Relaxed structures from a DFT study of the gas-phase ligand exchange RuCl4 + BH3 → RuHCl3 + BH2Cl

They can include metastable forms and fragments. Learned potentials proposed many of the starting structures.

The products' complex (1 B, 4 Cl, 3 H and 1 Ru atoms, singlet), relaxed in ωB97X-D3(BJ):
9
pbc="F F F"
Ru 0.761 0.366 -0.407
Cl -1.017 -1.288 2.025
Cl 2.062 -1.302 0.172
Cl -0.225 0.672 -2.351
Cl 2.122 2.109 -0.37
B -1.069 -0.423 0.503
H -0.199 0.845 0.756
H -2.113 -0.005 0.112
H -0.324 -0.974 -0.44

An intermediate (1 B, 4 Cl, 3 H and 1 Ru atoms, singlet), relaxed in ωB97X-D3(BJ):
9
pbc="F F F"
Ru -0.677 -0.403 0.057
Cl -2.433 0.888 -0.284
Cl -0.408 -2.308 1.136
Cl -0.962 -1.459 -1.916
Cl 0.454 1.127 1.892
B 1.005 0.74 0.236
H 2.008 1.166 -0.234
H 0.974 -0.615 -0.116
H 0.039 0.863 -0.77
